Relaxed surfaces of Li4Cr3Ti3Nb2O16 (Cm)

Miller indices refer to the conventional cell with roughly a = 10.4 Å, b = 6.0 Å, c = 9.7 Å, beta = 90.7°. A slab's termination, or an adsorbate's site, needn't be the most stable one. Unless it was free, the lattice is the bulk crystal's, which may come from another functional.

A (010) slab (9 Cr, 12 Li, 6 Nb, 48 O and 9 Ti atoms, net moment 8 μB), relaxed in r2SCAN with the first 40 atoms held:
84
Lattice="9.6282 0 0 0.0319 10.1729 0 0 0 23.6792" pbc="T T F"
O 6.324 2.648 10.204
O 1.547 7.599 10.219
O 8.616 0.856 10.348
Cr 7.546 4.246 10.332
Ti 2.676 5.993 10.329
O 3.883 9.362 10.329
Ti 2.691 0.912 10.373
O 3.871 4.256 10.372
O 8.664 5.932 10.411
Cr 7.544 9.321 10.407
O 1.539 2.491 10.519
O 6.333 7.735 10.538
O 1.485 0.212 11.821
O 3.768 1.701 11.832
Li 5.755 1.715 11.84
Cr 2.734 3.375 11.836
O 8.661 3.427 11.838
O 1.806 5.092 11.829
Li 4.864 5.083 11.815
O 6.627 5.099 11.837
O 3.874 6.784 11.829
Li 0.92 8.511 11.84
Nb 4.898 8.525 11.831
O 8.589 8.455 11.835
O 6.354 10.002 11.837
Nb 0.059 1.741 11.857
Li 0.026 5.078 11.86
Ti 7.517 6.812 11.871
O 6.348 7.739 13.143
O 1.539 2.517 13.158
Ti 2.668 0.911 13.268
Cr 7.536 4.239 13.347
O 3.875 4.28 13.268
O 8.641 5.947 13.287
Ti 2.715 6.003 13.312
O 3.895 9.347 13.311
Cr 7.57 9.337 13.271
O 8.656 0.85 13.35
O 6.326 2.653 13.477
O 1.563 7.582 13.458
O 3.769 4.314 7.412
O 6.322 2.703 7.644
Cr 7.542 4.317 7.601
O 8.612 5.919 7.616
O 1.533 7.395 7.571
Ti 2.706 5.854 7.727
Li 4.843 0.142 8.789
Nb 4.795 3.469 8.759
O 3.856 6.845 8.831
Nb 9.632 6.873 8.812
O 1.88 0.095 8.944
O 6.649 0.068 8.891
O 8.612 3.228 8.896
Cr 2.773 8.54 8.854
Ti 7.335 1.738 9.035
O 6.215 4.942 9.016
O 1.418 5.2 8.967
O 3.98 1.818 9.071
Li 0.803 3.448 9.109
Li 5.731 6.742 9.069
O 8.741 8.47 9.07
Li 0.158 10.011 9.12
O 3.978 1.831 14.584
Li 0.809 3.466 14.575
Li 5.751 6.75 14.617
O 8.763 8.473 14.61
Li 0.166 10.019 14.614
O 1.894 0.09 14.715
Ti 7.334 1.752 14.665
O 6.224 4.948 14.65
O 1.433 5.212 14.699
O 6.66 0.078 14.785
Li 4.847 0.152 14.845
O 8.613 3.236 14.78
O 3.881 6.853 14.832
Cr 2.793 8.542 14.806
Nb 4.792 3.469 14.895
Nb 0.034 6.88 14.881
Ti 2.73 5.856 15.929
O 6.32 2.719 16.033
Cr 7.54 4.34 16.078
O 8.632 5.926 16.073
O 1.557 7.406 16.103
O 3.778 4.312 16.25

A (010) slab (9 Cr, 12 Li, 6 Nb, 48 O and 9 Ti atoms, net moment 8 μB), relaxed in r2SCAN with the first 50 atoms held:
84
Lattice="9.6282 0 0 0.0319 10.1729 0 0 0 23.6792" pbc="T T F"
O 3.778 4.312 6.18
O 1.557 7.406 6.326
O 6.32 2.719 6.396
Cr 7.54 4.34 6.351
O 8.632 5.926 6.357
Ti 2.73 5.856 6.5
Nb 4.792 3.469 7.535
Nb 0.034 6.88 7.548
O 6.66 0.078 7.645
Li 4.847 0.152 7.584
O 8.613 3.236 7.649
O 3.881 6.853 7.597
Cr 2.793 8.542 7.624
O 1.894 0.09 7.714
O 1.433 5.212 7.73
O 3.978 1.831 7.845
Ti 7.334 1.752 7.764
O 6.224 4.948 7.779
Li 5.751 6.75 7.812
O 8.763 8.473 7.819
Li 0.166 10.019 7.815
Li 0.809 3.466 7.854
O 6.326 2.653 8.952
O 1.563 7.582 8.972
O 8.656 0.85 9.079
Cr 7.536 4.239 9.083
O 8.641 5.947 9.142
Ti 2.715 6.003 9.117
O 3.895 9.347 9.118
Ti 2.668 0.911 9.161
O 3.875 4.28 9.161
Cr 7.57 9.337 9.158
O 1.539 2.517 9.272
O 6.348 7.739 9.286
O 1.485 0.212 10.608
Nb 0.059 1.741 10.572
O 3.768 1.701 10.597
Li 5.755 1.715 10.589
Cr 2.734 3.375 10.593
O 8.661 3.427 10.591
Li 0.026 5.078 10.57
O 1.806 5.092 10.6
Li 4.864 5.083 10.614
O 6.627 5.099 10.592
O 3.874 6.784 10.6
Ti 7.517 6.812 10.559
Li 0.92 8.511 10.589
Nb 4.898 8.525 10.598
O 8.589 8.455 10.594
O 6.354 10.002 10.592
O 1.548 2.482 11.916
O 6.332 7.704 11.869
O 3.835 4.284 12.041
O 8.643 5.915 12.019
Ti 2.641 6.089 12.002
Cr 7.548 9.317 12.05
O 8.632 0.823 12.11
O 6.31 2.693 12.082
Cr 7.537 4.257 12.086
O 1.445 7.457 12.122
O 3.908 9.395 12.11
Ti 2.679 0.924 12.183
Ti 7.288 1.753 13.295
Li 0.785 3.46 13.299
Li 5.704 6.737 13.335
O 3.968 1.816 13.381
O 6.205 4.944 13.39
O 8.72 8.435 13.387
Li 0.081 10.014 13.445
O 1.816 0.074 13.529
O 6.637 0.079 13.529
O 8.586 3.222 13.507
O 1.417 5.192 13.46
Cr 2.741 8.527 13.542
Nb 4.773 3.516 13.609
Nb 9.594 6.821 13.629
O 3.832 6.866 13.563
Li 4.846 0.14 13.65
O 6.304 2.686 14.702
Ti 2.694 5.86 14.676
Cr 7.553 4.255 14.831
O 8.598 5.873 14.845
O 1.507 7.409 14.804
O 3.797 4.339 14.987

A (010) slab with OH added as an adsorbate (9 Cr, 1 H, 12 Li, 6 Nb, 49 O and 9 Ti atoms, net moment 9 μB), relaxed in r2SCAN with the first 50 atoms held:
86
Lattice="9.6282 0 0 0.0319 10.1729 0 0 0 23.6792" pbc="T T F"
O 3.778 4.312 6.18
O 1.557 7.406 6.326
O 6.32 2.719 6.396
Cr 7.54 4.34 6.351
O 8.632 5.926 6.357
Ti 2.73 5.856 6.5
Nb 4.792 3.469 7.535
Nb 0.034 6.88 7.548
O 6.66 0.078 7.645
Li 4.847 0.152 7.584
O 8.613 3.236 7.649
O 3.881 6.853 7.597
Cr 2.793 8.542 7.624
O 1.894 0.09 7.714
O 1.433 5.212 7.73
O 3.978 1.831 7.845
Ti 7.334 1.752 7.764
O 6.224 4.948 7.779
Li 5.751 6.75 7.812
O 8.763 8.473 7.819
Li 0.166 10.019 7.815
Li 0.809 3.466 7.854
O 6.326 2.653 8.952
O 1.563 7.582 8.972
O 8.656 0.85 9.079
Cr 7.536 4.239 9.083
O 8.641 5.947 9.142
Ti 2.715 6.003 9.117
O 3.895 9.347 9.118
Ti 2.668 0.911 9.161
O 3.875 4.28 9.161
Cr 7.57 9.337 9.158
O 1.539 2.517 9.272
O 6.348 7.739 9.286
O 1.485 0.212 10.608
Nb 0.059 1.741 10.572
O 3.768 1.701 10.597
Li 5.755 1.715 10.589
Cr 2.734 3.375 10.593
O 8.661 3.427 10.591
Li 0.026 5.078 10.57
O 1.806 5.092 10.6
Li 4.864 5.083 10.614
O 6.627 5.099 10.592
O 3.874 6.784 10.6
Ti 7.517 6.812 10.559
Li 0.92 8.511 10.589
Nb 4.898 8.525 10.598
O 8.589 8.455 10.594
O 6.354 10.002 10.592
O 1.551 2.487 11.925
O 6.324 7.696 11.871
O 3.837 4.288 12.019
O 8.66 5.91 12.009
Ti 2.642 6.081 11.999
Cr 7.545 9.319 12.048
O 8.64 0.818 12.104
O 6.33 2.694 12.069
Cr 7.546 4.262 12.087
O 1.449 7.443 12.1
O 3.907 9.383 12.113
Ti 2.685 0.932 12.19
Ti 7.302 1.764 13.292
Li 0.824 3.505 13.335
Li 5.667 6.733 13.347
O 3.978 1.8 13.362
O 6.205 4.951 13.382
O 8.705 8.439 13.377
O 1.811 0.074 13.516
O 6.643 0.09 13.523
O 8.603 3.23 13.503
Cr 2.721 8.524 13.537
Li 0.072 10.012 13.464
Nb 4.777 3.515 13.585
O 1.507 5.245 13.561
O 3.767 6.805 13.635
Nb 9.595 6.837 13.634
Li 4.855 0.139 13.652
O 6.305 2.691 14.687
O 1.45 7.511 14.748
Cr 7.543 4.268 14.822
O 8.606 5.875 14.839
O 3.755 4.324 14.892
Ti 2.695 5.919 14.897
O 2.737 6.158 16.713
H 2.175 6.819 17.125

A (010) slab with OH added as an adsorbate (9 Cr, 1 H, 12 Li, 6 Nb, 49 O and 9 Ti atoms, net moment 9 μB), relaxed in r2SCAN with the first 50 atoms held:
86
Lattice="9.6282 0 0 0.0319 10.1729 0 0 0 23.6792" pbc="T T F"
O 3.769 4.314 6.162
O 1.533 7.395 6.321
O 6.322 2.703 6.394
Cr 7.542 4.317 6.351
O 8.612 5.919 6.366
Ti 2.706 5.854 6.477
Li 4.843 0.142 7.539
Nb 4.795 3.469 7.509
O 6.649 0.068 7.641
O 8.612 3.228 7.646
O 3.856 6.845 7.581
Nb 9.632 6.873 7.562
Cr 2.773 8.54 7.604
O 1.88 0.095 7.694
O 1.418 5.2 7.717
Ti 7.335 1.738 7.785
O 3.98 1.818 7.821
O 6.215 4.942 7.766
Li 5.731 6.742 7.819
O 8.741 8.47 7.82
Li 0.803 3.448 7.859
Li 0.158 10.011 7.87
O 6.324 2.648 8.954
O 1.547 7.599 8.969
Ti 2.691 0.912 9.123
O 8.616 0.856 9.098
Cr 7.546 4.246 9.082
O 3.871 4.256 9.122
Ti 2.676 5.993 9.079
O 3.883 9.362 9.079
O 8.664 5.932 9.161
Cr 7.544 9.321 9.157
O 1.539 2.491 9.269
O 6.333 7.735 9.288
O 1.485 0.212 10.571
Nb 0.059 1.741 10.607
O 3.768 1.701 10.582
Li 5.755 1.715 10.59
Cr 2.734 3.375 10.586
O 8.661 3.427 10.588
Li 0.026 5.078 10.61
O 1.806 5.092 10.579
Li 4.864 5.083 10.565
O 6.627 5.099 10.587
O 3.874 6.784 10.579
Ti 7.517 6.812 10.621
Li 0.92 8.511 10.59
Nb 4.898 8.525 10.581
O 8.589 8.455 10.585
O 6.354 10.002 10.587
O 1.558 2.486 11.929
O 6.329 7.71 11.879
O 3.843 4.29 12.002
O 8.658 5.911 12.025
Ti 2.653 6.088 11.981
Cr 7.567 9.343 12.047
O 8.667 0.827 12.125
O 6.338 2.69 12.073
Cr 7.543 4.26 12.085
O 1.449 7.442 12.101
O 3.907 9.374 12.098
Ti 2.692 0.923 12.164
O 3.988 1.795 13.341
Ti 7.304 1.776 13.317
Li 0.831 3.504 13.345
Li 5.669 6.735 13.347
O 6.207 4.952 13.375
O 8.718 8.444 13.378
O 1.82 0.073 13.499
O 6.655 0.098 13.528
O 8.605 3.242 13.508
Cr 2.728 8.524 13.529
Li 0.081 10.015 13.494
Li 4.864 0.132 13.629
Nb 4.777 3.512 13.565
O 1.506 5.247 13.558
O 3.774 6.805 13.625
Nb 9.608 6.845 13.648
O 6.306 2.702 14.692
Cr 7.539 4.285 14.828
O 8.609 5.887 14.849
O 1.464 7.516 14.753
O 3.757 4.316 14.875
Ti 2.702 5.912 14.884
O 2.743 6.14 16.703
H 2.185 6.805 17.115

A (010) slab with OH added as an adsorbate (9 Cr, 1 H, 12 Li, 6 Nb, 49 O and 9 Ti atoms, net moment 7 μB), relaxed in r2SCAN with the first 50 atoms held:
86
Lattice="9.6282 0 0 0.0319 10.1729 0 0 0 23.6792" pbc="T T F"
O 3.769 4.314 6.162
O 1.533 7.395 6.321
O 6.322 2.703 6.394
Cr 7.542 4.317 6.351
O 8.612 5.919 6.366
Ti 2.706 5.854 6.477
Li 4.843 0.142 7.539
Nb 4.795 3.469 7.509
O 6.649 0.068 7.641
O 8.612 3.228 7.646
O 3.856 6.845 7.581
Nb 9.632 6.873 7.562
Cr 2.773 8.54 7.604
O 1.88 0.095 7.694
O 1.418 5.2 7.717
Ti 7.335 1.738 7.785
O 3.98 1.818 7.821
O 6.215 4.942 7.766
Li 5.731 6.742 7.819
O 8.741 8.47 7.82
Li 0.803 3.448 7.859
Li 0.158 10.011 7.87
O 6.324 2.648 8.954
O 1.547 7.599 8.969
Ti 2.691 0.912 9.123
O 8.616 0.856 9.098
Cr 7.546 4.246 9.082
O 3.871 4.256 9.122
Ti 2.676 5.993 9.079
O 3.883 9.362 9.079
O 8.664 5.932 9.161
Cr 7.544 9.321 9.157
O 1.539 2.491 9.269
O 6.333 7.735 9.288
O 1.485 0.212 10.571
Nb 0.059 1.741 10.607
O 3.768 1.701 10.582
Li 5.755 1.715 10.59
Cr 2.734 3.375 10.586
O 8.661 3.427 10.588
Li 0.026 5.078 10.61
O 1.806 5.092 10.579
Li 4.864 5.083 10.565
O 6.627 5.099 10.587
O 3.874 6.784 10.579
Ti 7.517 6.812 10.621
Li 0.92 8.511 10.59
Nb 4.898 8.525 10.581
O 8.589 8.455 10.585
O 6.354 10.002 10.587
O 1.562 2.465 11.922
O 6.334 7.715 11.876
O 3.835 4.291 12.018
O 8.666 5.924 12.035
Ti 2.661 6.091 11.973
Cr 7.555 9.34 12.049
O 8.649 0.834 12.12
O 6.308 2.712 12.08
Cr 7.534 4.266 12.089
O 3.861 9.356 12.057
Ti 2.726 0.893 12.17
O 1.543 7.552 12.186
Ti 7.284 1.768 13.3
Li 0.793 3.474 13.287
O 3.967 1.824 13.377
O 6.208 4.966 13.386
O 1.419 5.221 13.449
Li 5.705 6.789 13.383
O 8.722 8.43 13.383
Li 0.067 10.011 13.447
O 1.796 0.024 13.468
O 6.642 0.105 13.524
O 8.587 3.241 13.51
O 3.813 6.834 13.484
Cr 2.753 8.509 13.546
Nb 4.776 3.523 13.586
Nb 9.605 6.827 13.657
Li 4.883 0.196 14.087
O 6.3 2.7 14.701
Ti 2.715 5.863 14.676
Cr 7.547 4.276 14.835
O 1.525 7.431 14.802
O 8.609 5.892 14.876
O 3.806 4.342 14.977
O 3.894 9.11 14.978
H 3.337 9.47 15.675

A (010) slab with OH added as an adsorbate (9 Cr, 1 H, 12 Li, 6 Nb, 49 O and 9 Ti atoms, net moment 7 μB), relaxed in r2SCAN with the first 50 atoms held:
86
Lattice="9.6282 0 0 0.0319 10.1729 0 0 0 23.6792" pbc="T T F"
O 3.778 4.312 6.18
O 1.557 7.406 6.326
O 6.32 2.719 6.396
Cr 7.54 4.34 6.351
O 8.632 5.926 6.357
Ti 2.73 5.856 6.5
Nb 4.792 3.469 7.535
Nb 0.034 6.88 7.548
O 6.66 0.078 7.645
Li 4.847 0.152 7.584
O 8.613 3.236 7.649
O 3.881 6.853 7.597
Cr 2.793 8.542 7.624
O 1.894 0.09 7.714
O 1.433 5.212 7.73
O 3.978 1.831 7.845
Ti 7.334 1.752 7.764
O 6.224 4.948 7.779
Li 5.751 6.75 7.812
O 8.763 8.473 7.819
Li 0.166 10.019 7.815
Li 0.809 3.466 7.854
O 6.326 2.653 8.952
O 1.563 7.582 8.972
O 8.656 0.85 9.079
Cr 7.536 4.239 9.083
O 8.641 5.947 9.142
Ti 2.715 6.003 9.117
O 3.895 9.347 9.118
Ti 2.668 0.911 9.161
O 3.875 4.28 9.161
Cr 7.57 9.337 9.158
O 1.539 2.517 9.272
O 6.348 7.739 9.286
O 1.485 0.212 10.608
Nb 0.059 1.741 10.572
O 3.768 1.701 10.597
Li 5.755 1.715 10.589
Cr 2.734 3.375 10.593
O 8.661 3.427 10.591
Li 0.026 5.078 10.57
O 1.806 5.092 10.6
Li 4.864 5.083 10.614
O 6.627 5.099 10.592
O 3.874 6.784 10.6
Ti 7.517 6.812 10.559
Li 0.92 8.511 10.589
Nb 4.898 8.525 10.598
O 8.589 8.455 10.594
O 6.354 10.002 10.592
O 1.557 2.467 11.918
O 6.33 7.697 11.867
O 3.83 4.289 12.038
O 8.667 5.922 12.02
Ti 2.651 6.083 11.995
Cr 7.531 9.316 12.049
O 8.621 0.825 12.099
O 6.302 2.713 12.078
Cr 7.536 4.265 12.089
O 3.864 9.365 12.072
Ti 2.718 0.902 12.193
O 1.54 7.552 12.19
Ti 7.282 1.752 13.278
Li 0.786 3.472 13.279
O 3.959 1.825 13.397
O 6.205 4.961 13.395
Li 5.703 6.782 13.38
O 8.707 8.426 13.385
Li 0.06 10.005 13.409
O 1.788 0.025 13.483
O 6.622 0.095 13.516
O 8.584 3.227 13.507
O 1.416 5.216 13.454
O 3.808 6.833 13.496
Nb 4.775 3.524 13.607
Nb 9.59 6.82 13.639
Cr 2.748 8.51 13.557
Li 4.873 0.198 14.105
O 6.298 2.686 14.698
Ti 2.702 5.87 14.688
Cr 7.549 4.257 14.829
O 1.511 7.426 14.802
O 8.602 5.879 14.859
O 3.8 4.349 14.99
O 3.881 9.107 14.994
H 3.324 9.472 15.688

A (010) slab with OH added as an adsorbate (9 Cr, 1 H, 12 Li, 6 Nb, 49 O and 9 Ti atoms, net moment 9 μB), relaxed in r2SCAN with the first 50 atoms held:
86
Lattice="9.6282 0 0 0.0319 10.1729 0 0 0 23.6792" pbc="T T F"
O 3.769 4.314 6.162
O 1.533 7.395 6.321
O 6.322 2.703 6.394
Cr 7.542 4.317 6.351
O 8.612 5.919 6.366
Ti 2.706 5.854 6.477
Li 4.843 0.142 7.539
Nb 4.795 3.469 7.509
O 6.649 0.068 7.641
O 8.612 3.228 7.646
O 3.856 6.845 7.581
Nb 9.632 6.873 7.562
Cr 2.773 8.54 7.604
O 1.88 0.095 7.694
O 1.418 5.2 7.717
Ti 7.335 1.738 7.785
O 3.98 1.818 7.821
O 6.215 4.942 7.766
Li 5.731 6.742 7.819
O 8.741 8.47 7.82
Li 0.803 3.448 7.859
Li 0.158 10.011 7.87
O 6.324 2.648 8.954
O 1.547 7.599 8.969
Ti 2.691 0.912 9.123
O 8.616 0.856 9.098
Cr 7.546 4.246 9.082
O 3.871 4.256 9.122
Ti 2.676 5.993 9.079
O 3.883 9.362 9.079
O 8.664 5.932 9.161
Cr 7.544 9.321 9.157
O 1.539 2.491 9.269
O 6.333 7.735 9.288
O 1.485 0.212 10.571
Nb 0.059 1.741 10.607
O 3.768 1.701 10.582
Li 5.755 1.715 10.59
Cr 2.734 3.375 10.586
O 8.661 3.427 10.588
Li 0.026 5.078 10.61
O 1.806 5.092 10.579
Li 4.864 5.083 10.565
O 6.627 5.099 10.587
O 3.874 6.784 10.579
Ti 7.517 6.812 10.621
Li 0.92 8.511 10.59
Nb 4.898 8.525 10.581
O 8.589 8.455 10.585
O 6.354 10.002 10.587
O 1.546 2.491 11.926
O 6.338 7.713 11.881
O 3.87 4.289 12.029
O 8.642 5.919 12.014
Ti 2.649 6.094 11.987
Ti 2.661 0.899 12.146
O 6.309 2.686 12.083
Cr 7.533 4.26 12.084
O 1.454 7.457 12.112
Cr 7.566 9.337 12.053
O 3.912 9.377 12.092
O 8.659 0.849 12.152
Ti 7.269 1.754 13.313
Li 0.757 3.466 13.325
O 3.962 1.805 13.374
O 6.292 4.909 13.447
O 1.421 5.193 13.438
Li 5.736 6.71 13.361
O 8.732 8.441 13.382
O 1.825 0.055 13.512
O 6.624 0.084 13.522
O 8.519 3.303 13.538
O 3.847 6.849 13.545
Cr 2.754 8.512 13.53
Li 0.087 10.014 13.51
Li 4.83 0.124 13.649
Nb 4.76 3.48 13.591
Nb 9.605 6.823 13.639
O 6.286 2.665 14.706
Ti 2.703 5.849 14.666
O 8.573 5.873 14.787
O 1.523 7.399 14.803
Cr 7.527 4.239 14.91
O 3.797 4.32 14.959
O 7.923 3.951 16.658
H 7.502 3.172 17.038

A (010) slab (9 Cr, 12 Li, 6 Nb, 48 O and 9 Ti atoms, net moment 8 μB), relaxed in r2SCAN with the first 50 atoms held:
84
Lattice="9.6282 0 0 0.0319 10.1729 0 0 0 23.6792" pbc="T T F"
O 3.769 4.314 6.162
O 1.533 7.395 6.321
O 6.322 2.703 6.394
Cr 7.542 4.317 6.351
O 8.612 5.919 6.366
Ti 2.706 5.854 6.477
Li 4.843 0.142 7.539
Nb 4.795 3.469 7.509
O 6.649 0.068 7.641
O 8.612 3.228 7.646
O 3.856 6.845 7.581
Nb 9.632 6.873 7.562
Cr 2.773 8.54 7.604
O 1.88 0.095 7.694
O 1.418 5.2 7.717
Ti 7.335 1.738 7.785
O 3.98 1.818 7.821
O 6.215 4.942 7.766
Li 5.731 6.742 7.819
O 8.741 8.47 7.82
Li 0.803 3.448 7.859
Li 0.158 10.011 7.87
O 6.324 2.648 8.954
O 1.547 7.599 8.969
Ti 2.691 0.912 9.123
O 8.616 0.856 9.098
Cr 7.546 4.246 9.082
O 3.871 4.256 9.122
Ti 2.676 5.993 9.079
O 3.883 9.362 9.079
O 8.664 5.932 9.161
Cr 7.544 9.321 9.157
O 1.539 2.491 9.269
O 6.333 7.735 9.288
O 1.485 0.212 10.571
Nb 0.059 1.741 10.607
O 3.768 1.701 10.582
Li 5.755 1.715 10.59
Cr 2.734 3.375 10.586
O 8.661 3.427 10.588
Li 0.026 5.078 10.61
O 1.806 5.092 10.579
Li 4.864 5.083 10.565
O 6.627 5.099 10.587
O 3.874 6.784 10.579
Ti 7.517 6.812 10.621
Li 0.92 8.511 10.59
Nb 4.898 8.525 10.581
O 8.589 8.455 10.585
O 6.354 10.002 10.587
O 1.555 2.481 11.921
O 6.335 7.717 11.876
O 3.842 4.285 12.021
O 8.641 5.916 12.034
Ti 2.651 6.096 11.982
Cr 7.569 9.34 12.049
O 8.659 0.832 12.128
O 6.318 2.692 12.087
Cr 7.536 4.257 12.086
O 1.448 7.457 12.12
O 3.905 9.389 12.097
Ti 2.687 0.913 12.159
Ti 7.292 1.768 13.319
Li 0.792 3.459 13.31
Li 5.709 6.743 13.337
O 3.976 1.813 13.361
O 6.207 4.948 13.383
O 8.736 8.441 13.385
O 1.822 0.073 13.513
O 6.649 0.09 13.532
O 8.589 3.234 13.51
O 1.42 5.195 13.458
Cr 2.744 8.528 13.534
Li 0.085 10.026 13.48
Li 4.854 0.134 13.625
Nb 4.773 3.513 13.588
Nb 9.611 6.831 13.647
O 3.838 6.868 13.554
O 6.304 2.699 14.706
Ti 2.709 5.854 14.664
Cr 7.544 4.279 14.831
O 1.519 7.414 14.805
O 8.601 5.889 14.856
O 3.799 4.33 14.972

A (010) slab (9 Cr, 12 Li, 6 Nb, 48 O and 9 Ti atoms, net moment 12 μB), relaxed in r2SCAN+U:
84
Lattice="9.5634 0 0 -0.1125 10.2902 0 0 0 23.7064" pbc="T T F"
O 8.548 0.829 7.549
O 3.674 9.514 7.453
Cr 7.335 9.52 7.513
Ti 2.666 0.797 7.615
O 1.477 2.364 7.623
O 6.154 7.878 7.716
Nb 9.514 1.744 8.812
Li 4.797 5.318 8.792
Nb 4.641 8.706 8.825
O 3.762 1.74 8.885
Cr 2.703 3.452 8.89
Li 0.01 4.982 8.929
O 1.787 5.178 8.913
O 6.605 5.279 8.874
O 8.43 8.439 8.901
O 1.463 0.144 8.957
O 6.097 10.124 9.041
O 8.644 3.375 9.085
O 3.875 6.982 9.073
Ti 7.178 6.991 9.111
Li 5.634 1.639 9.166
Li 0.667 8.732 9.225
O 1.421 2.367 10.348
O 3.844 4.371 10.337
O 8.579 6.043 10.34
Ti 2.575 6.089 10.259
O 8.649 0.788 10.367
Ti 2.624 1.002 10.446
Cr 7.442 4.305 10.359
O 6.185 7.852 10.354
Cr 7.42 9.441 10.381
O 3.737 9.462 10.409
O 6.216 2.767 10.534
O 1.432 7.619 10.521
Li 0.784 3.428 11.842
O 1.387 5.351 11.761
O 3.593 6.81 11.838
Cr 2.653 8.521 11.843
O 8.562 8.561 11.839
O 1.694 10.203 11.84
Li 0.037 0.035 11.862
O 3.9 1.751 11.857
Ti 7.478 1.788 11.862
O 8.418 3.508 11.86
Nb 4.824 3.578 11.859
O 6.227 4.995 11.863
Nb -0.02 6.808 11.923
Li 5.488 6.856 11.861
Li 4.751 10.242 11.861
O 6.52 10.283 11.865
O 1.384 7.683 13.116
O 6.185 2.76 13.184
O 8.624 0.779 13.343
Ti 2.608 0.995 13.25
Cr 7.41 9.425 13.344
O 3.725 9.463 13.292
O 1.395 2.35 13.351
O 3.83 4.325 13.355
Cr 7.419 4.277 13.368
Ti 2.503 6.014 13.392
O 8.567 5.998 13.387
O 6.17 7.839 13.373
Li 0.664 8.716 14.504
Li 5.619 1.619 14.554
O 8.604 3.348 14.649
Ti 7.133 6.994 14.65
O 1.448 0.134 14.739
O 3.834 6.994 14.654
O 6.104 10.114 14.679
O 3.74 1.723 14.815
Cr 2.682 3.438 14.816
O 1.729 5.138 14.793
O 6.577 5.272 14.844
O 8.425 8.395 14.805
Nb 9.504 1.733 14.909
Li -0.03 4.942 14.883
Li 4.753 5.325 14.887
Nb 4.589 8.668 14.881
O 6.123 7.881 16.018
Ti 2.653 0.774 16.085
O 1.457 2.351 16.083
O 8.541 0.812 16.167
Cr 7.268 9.548 16.2
O 3.641 9.496 16.264

A (010) slab (9 Cr, 12 Li, 6 Nb, 48 O and 9 Ti atoms, net moment 12 μB), relaxed in r2SCAN+U:
84
Lattice="9.5634 0 0 -0.1125 10.2902 0 0 0 23.7064" pbc="T T F"
O 3.695 9.533 6.201
O 8.573 0.809 6.295
Cr 7.431 9.457 6.252
Ti 2.659 0.803 6.365
O 1.478 2.366 6.375
O 6.173 7.87 6.472
Li 4.783 5.314 7.524
O 3.759 1.741 7.638
Nb 9.511 1.743 7.571
Cr 2.701 3.453 7.644
O 6.586 5.272 7.636
Nb 4.658 8.73 7.578
O 1.465 0.141 7.709
Li 0.021 4.973 7.704
O 1.794 5.183 7.66
O 8.424 8.452 7.651
O 8.633 3.372 7.825
O 3.881 6.991 7.82
O 6.087 10.117 7.813
Li 5.632 1.634 7.918
Ti 7.166 6.973 7.87
Li 0.668 8.732 7.973
Ti 2.588 6.117 8.989
O 8.643 0.787 9.118
O 1.412 2.365 9.093
Cr 7.437 4.298 9.113
O 3.841 4.375 9.089
O 8.576 6.042 9.082
O 6.187 7.845 9.114
Cr 7.417 9.436 9.136
Ti 2.621 1 9.196
O 3.729 9.464 9.159
O 6.205 2.768 9.283
O 1.435 7.626 9.267
O 1.38 5.355 10.507
Li 0.033 0.03 10.613
O 3.897 1.754 10.605
Ti 7.472 1.788 10.616
Li 0.787 3.431 10.594
O 8.415 3.498 10.616
Nb 4.818 3.58 10.604
O 6.227 4.994 10.615
O 3.589 6.812 10.588
Li 5.488 6.853 10.617
Cr 2.65 8.525 10.593
O 8.562 8.561 10.587
O 1.692 10.207 10.594
Li 4.75 10.245 10.606
O 6.521 10.287 10.62
Nb -0.021 6.801 10.678
O 6.187 2.762 11.936
O 1.381 7.683 11.864
Ti 2.606 1 12.003
O 3.726 9.466 12.042
O 8.635 0.771 12.103
O 1.397 2.357 12.103
O 3.828 4.324 12.106
Cr 7.416 4.28 12.123
Ti 2.497 6.012 12.137
O 8.564 5.995 12.131
O 6.167 7.842 12.133
Cr 7.414 9.422 12.097
Li 5.617 1.622 13.304
Li 0.664 8.721 13.254
O 8.603 3.347 13.4
O 3.831 6.99 13.405
Ti 7.127 7.004 13.418
O 6.113 10.116 13.432
O 1.449 0.138 13.489
O 1.727 5.138 13.541
O 8.425 8.389 13.548
O 3.742 1.723 13.563
Cr 2.681 3.439 13.569
Li -0.032 4.936 13.633
Li 4.754 5.315 13.621
O 6.581 5.275 13.598
Nb 4.582 8.663 13.627
Nb 9.5 1.728 13.658
Ti 2.654 0.78 14.838
O 1.459 2.348 14.838
O 6.118 7.892 14.777
O 8.541 0.82 14.931
O 3.633 9.493 15.008
Cr 7.242 9.579 14.957
